Relaxed crystal structures

InGaO2 (Pbca), relaxed in r2SCAN:
{"group": "Pbca", "cell": {"a": 5.29, "b": 11.411, "c": 15.813}, "sites": [["In", "8c", 0.7353, -0.0068, 0.064], ["In", "8c", 0.7909, 0.2381, 0.1842], ["Ga", "8c", 0.2412, -0.0219, 0.188], ["Ga", "8c", 0.2843, 0.2426, 0.0611], ["O", "8c", 0.6173, 0.2881, 0.0404], ["O", "8c", 0.1141, 0.3589, 0.1211], ["O", "8c", 0.1011, 0.4524, 0.2925], ["O", "8c", 0.3045, 0.1099, 0.1267]]}
